Relaxed structures: Fm-3m Ag(110) on Immm Sr2PdO3(001)

5 cells of Ag(110) on 4 of Sr2PdO3(001), with [001] along [010]; the film is strained by −2.2% and −2.5% in the plane and +2.7% along its normal. The learned potential PET-MAD placed the film on the substrate, for up to three pairs of terminations. DFT then relaxed up to 6 Å on each side of the interface, with the rest of the substrate held and the rest of the film rigid, and the same atoms of each slab alone.

The interface (Ag40O48Pd16Sr32), relaxed in r2SCAN+rVV10:
136
Lattice="0 3.9924 0 -14.0734 0 0 0 0 50.4" pbc="T T F"
O -12.312 1.996 7.335
O -8.794 1.996 7.335
O -5.276 1.996 7.335
O -1.757 1.996 7.335
Sr -10.558 3.991 7.474
Sr -7.04 3.991 7.474
Sr -3.522 3.991 7.474
Sr -0.003 3.991 7.474
O -12.321 3.991 9.291
O -8.802 3.991 9.291
O -5.284 3.991 9.291
O -1.766 3.991 9.291
Pd -12.312 1.994 9.373
Pd -8.794 1.994 9.373
Pd -5.275 1.994 9.373
Pd -1.757 1.994 9.373
Sr -10.558 3.992 11.237
Sr -7.039 3.992 11.237
Sr -3.521 3.992 11.237
Sr -0.003 3.992 11.237
O -12.313 1.995 11.422
O -8.795 1.995 11.422
O -5.276 1.995 11.422
O -1.758 1.995 11.422
O -10.555 0 13.701
O -7.037 0 13.701
O -3.518 0 13.701
O 0 0 13.701
Sr -12.314 1.996 13.871
Sr -8.796 1.996 13.871
Sr -5.277 1.996 13.871
Sr -1.759 1.996 13.871
Pd -10.555 0 15.75
Pd -7.037 0 15.75
Pd -3.518 0 15.75
Pd 0 0 15.75
O -10.555 1.996 15.75
O -7.037 1.996 15.75
O -3.518 1.996 15.75
O 0 1.996 15.75
Sr -12.314 1.996 17.629
Sr -8.796 1.996 17.629
Sr -5.277 1.996 17.629
Sr -1.759 1.996 17.629
O -10.555 0 17.799
O -7.037 0 17.799
O -3.518 0 17.799
O 0 0 17.799
O -12.314 1.996 20.091
O -8.796 1.996 20.091
O -5.277 1.996 20.091
O -1.759 1.996 20.091
Sr -10.555 0 20.26
Sr -7.037 0 20.26
Sr -3.518 0 20.26
Sr 0 0 20.26
O -12.314 0 22.14
O -8.796 0 22.14
O -5.277 0 22.14
O -1.759 0 22.14
Pd -12.314 1.996 22.14
Pd -8.796 1.996 22.14
Pd -5.277 1.996 22.14
Pd -1.759 1.996 22.14
Sr -10.555 0 24.019
Sr -7.037 0 24.019
Sr -3.518 0 24.019
Sr 0 0 24.019
O -12.314 1.996 24.189
O -8.796 1.996 24.189
O -5.277 1.996 24.189
O -1.759 1.996 24.189
O -10.57 0.001 26.444
O -7.055 0.001 26.457
O -3.537 0.001 26.49
O -0.015 0.001 26.471
Sr -12.302 1.997 26.635
Sr -8.776 1.997 26.627
Sr -5.252 1.997 26.646
Sr -1.743 1.997 26.655
Pd -10.575 0.002 28.486
Pd -7.091 0.002 28.506
Pd -0.01 0.002 28.528
Pd -3.569 0.002 28.559
O -13.98 1.998 28.579
O -10.468 1.998 28.555
O -6.945 1.998 28.56
O -3.411 1.998 28.586
Sr -12.263 1.999 30.393
Sr -8.779 1.999 30.391
Sr -5.272 1.999 30.409
Sr -1.72 1.999 30.423
O -10.557 0.002 30.542
O -14.067 0.002 30.594
O -7.065 0.002 30.566
O -3.548 0.003 30.634
Ag -13.304 0.005 32.845
Ag -10.427 0.006 32.818
Ag -7.525 0.005 32.832
Ag -4.713 0.005 32.918
Ag -1.99 0.005 32.989
Ag -11.832 2.002 34.222
Ag -8.994 2.002 34.21
Ag -6.17 2.002 34.268
Ag -0.563 2.002 34.313
Ag -3.371 2.002 34.35
Ag -10.407 0.006 35.728
Ag -7.606 0.006 35.747
Ag -13.209 0.006 35.77
Ag -4.794 0.006 35.815
Ag -1.959 0.006 35.849
Ag -11.805 2.002 37.233
Ag -9.009 2.002 37.227
Ag -6.207 2.002 37.251
Ag -3.381 2.002 37.278
Ag -0.541 2.002 37.266
Ag -13.225 0.006 38.749
Ag -10.411 0.006 38.749
Ag -7.596 0.006 38.749
Ag -4.781 0.006 38.749
Ag -1.967 0.006 38.749
Ag -11.815 2.002 40.219
Ag -9 2.002 40.219
Ag -6.186 2.002 40.219
Ag -3.371 2.002 40.219
Ag -0.556 2.002 40.219
Ag -13.226 0.006 41.739
Ag -10.411 0.006 41.739
Ag -7.596 0.006 41.739
Ag -4.782 0.006 41.739
Ag -1.967 0.006 41.739
Ag -11.82 2.002 43.13
Ag -9.006 2.002 43.13
Ag -6.191 2.002 43.13
Ag -3.376 2.002 43.13
Ag -0.562 2.002 43.13

The strained slab of Fm-3m Ag(110) alone (Ag40), relaxed in r2SCAN+rVV10:
40
Lattice="0 3.9924 0 -14.0734 0 0 0 0 24" pbc="T T F"
Ag -13.229 0.01 6.859
Ag -10.413 0.009 6.859
Ag -7.599 0.009 6.861
Ag -4.784 0.009 6.861
Ag -1.97 0.009 6.86
Ag -11.821 2.005 8.258
Ag -9.006 2.005 8.26
Ag -6.192 2.005 8.261
Ag -3.377 2.005 8.261
Ag -0.562 2.006 8.26
Ag -13.229 0.009 9.777
Ag -10.415 0.009 9.778
Ag -7.6 0.008 9.778
Ag -4.785 0.009 9.779
Ag -1.971 0.009 9.778
Ag -11.824 2.005 11.236
Ag -9.009 2.005 11.237
Ag -6.194 2.005 11.238
Ag -3.379 2.005 11.238
Ag -0.565 2.005 11.237
Ag -13.232 0.008 12.746
Ag -10.418 0.008 12.746
Ag -7.603 0.008 12.746
Ag -4.788 0.008 12.746
Ag -1.974 0.008 12.746
Ag -11.822 2.004 14.216
Ag -9.007 2.004 14.216
Ag -6.193 2.004 14.216
Ag -3.378 2.004 14.216
Ag -0.563 2.004 14.216
Ag -13.233 0.008 15.735
Ag -10.418 0.008 15.735
Ag -7.603 0.008 15.735
Ag -4.789 0.008 15.735
Ag -1.974 0.008 15.735
Ag -11.827 2.004 17.126
Ag -9.012 2.004 17.126
Ag -6.198 2.004 17.126
Ag -3.383 2.004 17.126
Ag -0.568 2.004 17.126
